Relaxed structures: Fm-3m Co2FeSi(110) on P4132 Nb3Al2C(110)

3 cells of Co2FeSi(110) on 1 of Nb3Al2C(110), with [1-1-2] along [001]; the film is strained by +3.5% and +3.5% in the plane and −3.8% along its normal. The learned potential PET-MAD placed the film on the substrate, for up to three pairs of terminations. DFT then relaxed up to 6 Å on each side of the interface, with the rest of the substrate held and the rest of the film rigid, and the same atoms of each slab alone.

The interface (24 Al, 12 C, 36 Co, 18 Fe, 36 Nb and 18 Si atoms), relaxed in r2SCAN+rVV10:
144
Lattice="7.0812 0 0 0 10.0144 0 0 0 38.4" pbc="T T F"
Al 6.535 4.996 6.549
Al 5.855 7.523 6.551
Nb 4.965 0.495 6.769
Nb 0.348 2.004 6.767
Al 2.232 0.008 7.51
Al 3.072 2.49 7.511
Nb 3.835 5.32 7.532
Nb 1.47 7.189 7.533
Al 1.291 4.33 8.244
Al 4.017 8.187 8.242
C 6.195 1.254 8.252
Nb 5.608 3.384 8.658
Nb 6.786 9.138 8.655
Nb 6.197 6.257 9.123
Nb 4.455 0.811 9.515
Nb 0.854 1.696 9.516
C 4.411 5.022 9.539
C 0.898 7.494 9.54
Nb 2.657 6.259 9.993
Nb 3.225 3.341 10.386
Nb 2.086 9.177 10.385
C 2.655 1.251 10.76
Al 0.509 4.297 10.772
Al 4.804 8.226 10.769
Al 5.803 2.507 11.484
Al 6.588 10.012 11.484
Nb 4.991 5.406 11.627
Nb 0.323 7.109 11.631
Nb 3.857 0.402 12.427
Nb 1.454 2.102 12.427
Al 2.269 5.007 12.572
Al 3.042 7.511 12.572
Al 4.039 3.208 13.277
C 6.196 6.259 13.277
Al 1.272 9.31 13.277
Nb 6.765 4.157 13.679
Nb 5.627 8.36 13.679
Nb 6.196 1.252 14.081
C 4.426 0 14.529
C 0.885 2.504 14.529
Nb 4.426 5.811 14.529
Nb 0.885 6.707 14.529
Nb 2.655 1.252 14.976
Nb 2.087 4.157 15.378
Nb 3.224 8.36 15.378
C 2.655 6.259 15.745
Al 4.812 3.204 15.786
Al 0.498 9.314 15.786
Al 6.58 5.005 16.47
Al 5.812 7.513 16.47
Nb 5.001 0.434 16.655
Nb 0.309 2.071 16.655
Nb 3.854 5.426 17.385
Nb 1.457 7.093 17.386
Al 2.257 0.028 17.593
Al 3.053 2.477 17.593
Al 1.282 4.29 18.22
Al 4.028 8.229 18.219
C 6.196 1.252 18.431
Nb 5.616 3.344 18.642
Nb 6.775 9.174 18.642
Nb 6.195 6.26 19.038
C 4.427 4.997 19.453
C 0.881 7.521 19.454
Nb 4.463 0.848 19.735
Nb 0.85 1.657 19.731
Nb 2.654 6.258 20.061
Nb 3.191 3.458 20.239
Nb 2.119 9.06 20.238
Al 0.424 4.388 20.577
Al 4.882 8.13 20.577
C 2.654 1.248 21.023
Fe 6.189 6.261 22.122
Si 6.19 1.256 22.292
Fe 1.458 2.848 22.344
Fe 3.841 9.677 22.342
Co 1.491 0.442 22.438
Co 3.807 2.071 22.439
Co 6.143 3.686 22.41
Si 3.87 4.69 22.446
Co 1.544 5.364 22.446
Co 3.75 7.163 22.444
Si 1.425 7.838 22.445
Co 6.234 8.842 22.41
Co 5.029 0.447 24.308
Si 2.648 1.257 24.341
Co 0.267 2.067 24.308
Fe 5.002 2.929 24.319
Co 2.654 3.748 24.323
Si 0.269 4.577 24.267
Co 5.025 5.452 24.304
Fe 2.648 6.264 24.335
Co 0.27 7.076 24.304
Si 5.025 7.951 24.267
Co 2.642 8.78 24.322
Fe 0.294 9.6 24.319
Si 6.188 1.257 26.24
Fe 1.457 2.923 26.23
Co 6.202 3.772 26.242
Si 3.835 4.604 26.227
Co 1.447 5.415 26.245
Fe 6.188 6.265 26.226
Co 3.848 7.113 26.245
Si 1.46 7.925 26.226
Co 6.175 8.757 26.241
Fe 3.838 9.606 26.23
Co 1.484 0.426 26.253
Co 3.811 2.089 26.253
Co 5.007 0.423 28.167
Si 2.647 1.258 28.167
Co 0.287 2.092 28.167
Fe 5.007 2.927 28.167
Co 2.647 3.761 28.167
Si 0.287 4.596 28.167
Co 5.007 5.43 28.167
Fe 2.647 6.265 28.167
Co 0.287 7.099 28.167
Si 5.007 7.934 28.167
Co 2.647 8.769 28.167
Fe 0.287 9.603 28.167
Co 1.467 0.423 30.067
Si 6.188 1.258 30.067
Co 3.827 2.092 30.067
Fe 1.467 2.927 30.067
Co 6.188 3.761 30.067
Si 3.827 4.596 30.067
Co 1.467 5.43 30.067
Fe 6.188 6.265 30.067
Co 3.827 7.099 30.067
Si 1.467 7.934 30.067
Co 6.188 8.769 30.067
Fe 3.827 9.603 30.067
Co 5.007 0.423 31.967
Si 2.647 1.258 31.967
Co 0.287 2.092 31.967
Fe 5.007 2.927 31.967
Co 2.647 3.761 31.967
Si 0.287 4.596 31.967
Co 5.007 5.43 31.967
Fe 2.647 6.265 31.967
Co 0.287 7.099 31.967
Si 5.007 7.934 31.967
Co 2.647 8.769 31.967
Fe 0.287 9.603 31.967

The strained slab of Fm-3m Co2FeSi(110) alone (36 Co, 18 Fe and 18 Si atoms), relaxed in r2SCAN+rVV10:
72
Lattice="7.0812 0 0 0 10.0144 0 0 0 23.04" pbc="T T F"
Si 6.172 1.269 6.684
Fe 1.451 2.938 6.694
Si 3.811 4.607 6.684
Fe 6.172 6.277 6.694
Si 1.451 7.945 6.684
Fe 3.812 9.615 6.694
Co 1.438 0.395 6.756
Co 3.824 2.144 6.756
Co 6.159 3.733 6.756
Co 1.464 5.482 6.756
Co 3.799 7.071 6.756
Co 6.185 8.82 6.756
Co 4.999 0.433 8.634
Si 2.631 1.269 8.577
Co 0.263 2.105 8.634
Fe 4.992 2.938 8.626
Co 2.639 3.772 8.634
Si 0.271 4.607 8.577
Co 4.984 5.443 8.634
Fe 2.631 6.277 8.626
Co 0.279 7.11 8.634
Si 4.992 7.945 8.577
Co 2.624 8.781 8.634
Fe 0.271 9.615 8.626
Si 6.172 1.269 10.544
Fe 1.451 2.938 10.536
Si 3.811 4.607 10.544
Fe 6.172 6.277 10.536
Si 1.451 7.946 10.544
Fe 3.811 9.615 10.536
Co 1.475 0.447 10.553
Co 3.788 2.091 10.553
Co 6.195 3.786 10.553
Co 1.427 5.429 10.553
Co 3.835 7.124 10.553
Co 6.148 8.768 10.553
Co 4.992 0.435 12.47
Si 2.631 1.269 12.47
Co 0.271 2.104 12.47
Fe 4.992 2.938 12.47
Co 2.631 3.773 12.47
Si 0.271 4.607 12.47
Co 4.992 5.442 12.47
Fe 2.631 6.277 12.47
Co 0.271 7.111 12.47
Si 4.992 7.945 12.47
Co 2.631 8.78 12.47
Fe 0.271 9.615 12.47
Co 1.451 0.435 14.37
Si 6.172 1.269 14.37
Co 3.812 2.104 14.37
Fe 1.451 2.938 14.37
Co 6.172 3.773 14.37
Si 3.812 4.607 14.37
Co 1.451 5.442 14.37
Fe 6.172 6.277 14.37
Co 3.812 7.111 14.37
Si 1.451 7.945 14.37
Co 6.172 8.78 14.37
Fe 3.812 9.615 14.37
Co 4.992 0.435 16.269
Si 2.631 1.269 16.269
Co 0.271 2.104 16.269
Fe 4.992 2.938 16.269
Co 2.631 3.773 16.269
Si 0.271 4.607 16.269
Co 4.992 5.442 16.269
Fe 2.631 6.277 16.269
Co 0.271 7.111 16.269
Si 4.992 7.945 16.269
Co 2.631 8.78 16.269
Fe 0.271 9.615 16.269

The interface (24 Al, 12 C, 36 Co, 18 Fe, 36 Nb and 18 Si atoms), relaxed in r2SCAN+rVV10:
144
Lattice="7.0812 0 0 0 10.0144 0 0 0 38.4" pbc="T T F"
C 6.195 1.248 6.514
Al 1.266 4.204 6.504
Al 4.037 8.321 6.505
Nb 5.672 3.359 6.95
Nb 6.712 9.153 6.96
Nb 6.196 6.256 7.262
C 4.413 4.957 7.567
C 0.897 7.561 7.567
Nb 4.501 0.795 7.681
Nb 0.803 1.71 7.678
Nb 2.654 6.255 8.018
Nb 3.236 3.345 8.514
Nb 2.076 9.171 8.515
C 2.654 1.251 8.777
Al 0.491 4.315 8.925
Al 4.822 8.204 8.923
Al 5.813 2.508 9.629
Al 6.577 10.01 9.632
Nb 4.996 5.412 9.742
Nb 0.314 7.102 9.745
Nb 3.838 0.431 10.556
Nb 1.472 2.07 10.556
Al 2.277 5.015 10.683
Al 3.034 7.502 10.682
Al 4.037 3.214 11.4
C 6.193 6.258 11.393
Al 1.276 9.304 11.401
Nb 6.765 4.157 11.795
Nb 5.627 8.36 11.795
Nb 6.196 1.252 12.197
C 4.426 0 12.645
C 0.885 2.504 12.645
Nb 4.426 5.811 12.645
Nb 0.885 6.707 12.645
Nb 2.655 1.252 13.092
Nb 2.087 4.157 13.495
Nb 3.224 8.36 13.495
Al 4.813 3.208 13.897
C 2.655 6.259 13.897
Al 0.498 9.31 13.897
Al 6.583 5.007 14.601
Al 5.809 7.511 14.601
Nb 4.994 0.402 14.746
Nb 0.317 2.102 14.746
Nb 3.852 5.391 15.568
Nb 1.459 7.127 15.568
Al 3.041 2.506 15.686
Al 2.27 10.012 15.687
C 6.196 1.252 16.407
Al 1.275 4.302 16.383
Al 4.036 8.216 16.382
Nb 5.629 3.365 16.817
Nb 6.764 9.152 16.817
Nb 6.196 6.259 17.216
Nb 4.432 0.826 17.625
Nb 0.879 1.678 17.624
C 4.457 5.03 17.701
C 0.856 7.488 17.701
Nb 2.656 6.259 18.097
Nb 3.221 3.381 18.429
Nb 2.09 9.137 18.43
Al 0.387 4.27 18.837
Al 4.924 8.25 18.836
C 2.656 1.252 18.861
Al 5.71 2.529 19.835
Nb 5.023 5.399 19.826
Nb 0.289 7.122 19.826
Al 6.679 9.995 19.83
Nb 3.866 0.472 20.393
Nb 1.445 2.029 20.392
Al 2.126 4.907 20.496
Al 3.19 7.607 20.497
Fe 0.178 3.006 22.326
Co 0.28 5.461 22.291
Co 5.037 7.037 22.291
Fe 5.14 9.488 22.317
Co 0.278 0.445 22.374
Co 5.04 2.037 22.374
Si 4.993 4.534 22.417
Fe 2.66 6.252 22.445
Si 0.327 7.962 22.422
Si 2.656 1.244 22.535
Co 2.646 3.738 22.491
Co 2.672 8.764 22.494
Fe 6.2 6.249 24.246
Co 3.879 0.383 24.317
Si 6.199 1.241 24.255
Co 1.44 2.103 24.32
Fe 3.858 2.877 24.288
Co 6.161 3.772 24.337
Si 1.442 4.6 24.255
Co 3.854 5.4 24.329
Co 1.465 7.099 24.331
Si 3.876 7.9 24.256
Co 6.237 8.728 24.335
Fe 1.46 9.623 24.291
Co 0.282 0.429 26.233
Si 2.66 1.243 26.211
Co 5.035 2.057 26.233
Fe 0.292 2.921 26.227
Co 2.637 3.751 26.222
Si 5.015 4.581 26.237
Co 0.309 5.418 26.223
Fe 2.66 6.25 26.228
Co 5.01 7.083 26.223
Si 0.303 7.92 26.237
Co 2.682 8.748 26.222
Fe 5.026 9.579 26.226
Co 3.839 0.408 28.152
Si 6.2 1.243 28.152
Co 1.479 2.078 28.152
Fe 3.839 2.912 28.152
Co 6.2 3.747 28.152
Si 1.479 4.581 28.152
Co 3.839 5.416 28.152
Fe 6.2 6.25 28.152
Co 1.479 7.085 28.152
Si 3.839 7.919 28.152
Co 6.2 8.754 28.152
Fe 1.479 9.588 28.152
Co 0.299 0.408 30.052
Si 2.659 1.243 30.052
Co 5.02 2.078 30.052
Fe 0.299 2.912 30.052
Co 2.659 3.747 30.052
Si 5.02 4.581 30.052
Co 0.299 5.416 30.052
Fe 2.659 6.25 30.052
Co 5.02 7.085 30.052
Si 0.299 7.919 30.052
Co 2.659 8.754 30.052
Fe 5.02 9.588 30.052
Co 3.839 0.408 31.952
Si 6.2 1.243 31.952
Co 1.479 2.078 31.952
Fe 3.839 2.912 31.952
Co 6.2 3.747 31.952
Si 1.479 4.581 31.952
Co 3.839 5.416 31.952
Fe 6.2 6.25 31.952
Co 1.479 7.085 31.952
Si 3.839 7.919 31.952
Co 6.2 8.754 31.952
Fe 1.479 9.588 31.952

The interface (24 Al, 12 C, 36 Co, 18 Fe, 36 Nb and 18 Si atoms), relaxed in r2SCAN+rVV10:
144
Lattice="7.0812 0 0 0 10.0144 0 0 0 38.4" pbc="T T F"
Al 3.123 2.562 6.692
Nb 3.731 5.329 6.676
Nb 1.578 7.184 6.679
Al 2.174 9.96 6.692
Al 1.185 4.358 7.214
Al 4.121 8.162 7.22
C 6.194 1.25 7.803
Nb 5.609 3.344 7.896
Nb 6.782 9.171 7.9
Nb 6.195 6.256 8.174
Nb 4.264 0.766 8.49
Nb 1.041 1.74 8.49
C 4.391 5.03 8.618
C 0.919 7.482 8.619
Nb 2.658 6.259 9.138
Nb 3.251 3.342 9.511
Nb 2.063 9.173 9.511
Al 0.525 4.287 9.829
Al 4.787 8.234 9.827
C 2.655 1.25 9.902
Al 5.816 2.508 10.586
Al 6.576 10.011 10.587
Nb 5.012 5.389 10.699
Nb 0.301 7.127 10.701
Nb 3.867 0.407 11.512
Nb 1.443 2.097 11.512
Al 2.269 5.007 11.658
Al 3.042 7.511 11.658
Al 4.039 3.208 12.363
C 6.196 6.259 12.363
Al 1.272 9.31 12.363
Nb 6.765 4.157 12.765
Nb 5.627 8.36 12.765
Nb 6.196 1.252 13.167
C 4.426 0 13.615
C 0.885 2.504 13.615
Nb 4.426 5.811 13.615
Nb 0.885 6.707 13.615
Nb 2.655 1.252 14.062
Nb 2.087 4.157 14.464
Nb 3.224 8.36 14.464
Al 4.813 3.208 14.866
C 2.655 6.259 14.866
Al 0.498 9.31 14.866
Al 6.59 4.992 15.546
Al 5.801 7.528 15.547
Nb 4.981 0.432 15.755
Nb 0.328 2.071 15.755
Nb 3.845 5.419 16.48
Nb 1.465 7.1 16.48
Al 2.269 0.011 16.72
Al 3.041 2.492 16.718
Al 1.253 4.291 17.396
Al 4.058 8.228 17.401
C 6.195 1.253 17.479
Nb 5.6 3.316 17.742
Nb 6.79 9.205 17.743
Nb 6.196 6.26 18.051
C 4.371 4.994 18.488
C 0.94 7.528 18.489
Nb 4.309 0.809 18.765
Nb 1.001 1.698 18.768
Nb 2.654 6.258 19.114
Nb 3.168 3.362 19.577
Nb 2.14 9.158 19.587
Al 0.576 4.42 19.976
Al 4.732 8.103 19.99
Al 5.813 2.556 20.329
Al 6.577 9.97 20.333
C 2.654 1.255 20.426
Nb 5.111 5.298 20.402
Nb 0.192 7.221 20.399
Fe 1.43 2.891 21.903
Fe 3.839 9.664 21.897
Co 1.479 0.47 22.033
Co 3.794 2.074 22.029
Si 3.615 4.54 22.244
Co 1.436 5.445 22.168
Co 3.804 7.109 22.151
Co 6.23 3.764 22.325
Si 1.624 8.03 22.26
Co 6.12 8.783 22.326
Si 6.175 1.266 22.429
Fe 6.166 6.282 22.453
Si 2.632 1.273 24.047
Co 4.935 0.422 24.113
Co 0.326 2.118 24.116
Fe 4.942 2.915 24.099
Co 2.583 3.725 24.091
Si 0.309 4.626 24.11
Fe 2.627 6.278 24.08
Si 4.945 7.931 24.107
Co 2.678 8.834 24.092
Fe 0.32 9.643 24.102
Co 4.884 5.359 24.169
Co 0.371 7.199 24.175
Co 1.475 0.461 26.046
Si 6.169 1.273 26.028
Co 3.783 2.087 26.045
Fe 1.444 2.944 26.046
Co 6.171 3.771 26.03
Co 1.435 5.443 26.041
Fe 6.167 6.279 26.004
Co 3.819 7.119 26.04
Co 6.165 8.791 26.03
Fe 3.813 9.618 26.046
Si 3.773 4.585 26.055
Si 1.482 7.978 26.057
Co 4.988 0.439 27.966
Si 2.627 1.274 27.966
Co 0.267 2.108 27.966
Fe 4.988 2.943 27.966
Co 2.627 3.778 27.966
Si 0.267 4.612 27.966
Co 4.988 5.447 27.966
Fe 2.627 6.281 27.966
Co 0.267 7.116 27.966
Si 4.988 7.95 27.966
Co 2.627 8.785 27.966
Fe 0.267 9.619 27.966
Co 1.447 0.439 29.866
Si 6.168 1.274 29.866
Co 3.807 2.108 29.866
Fe 1.447 2.943 29.866
Co 6.168 3.778 29.866
Si 3.807 4.612 29.866
Co 1.447 5.447 29.866
Fe 6.168 6.281 29.866
Co 3.807 7.116 29.866
Si 1.447 7.95 29.866
Co 6.168 8.785 29.866
Fe 3.807 9.619 29.866
Co 4.988 0.439 31.765
Si 2.627 1.274 31.765
Co 0.267 2.108 31.765
Fe 4.988 2.943 31.765
Co 2.627 3.778 31.765
Si 0.267 4.612 31.765
Co 4.988 5.447 31.765
Fe 2.627 6.281 31.765
Co 0.267 7.116 31.765
Si 4.988 7.95 31.765
Co 2.627 8.785 31.765
Fe 0.267 9.619 31.765
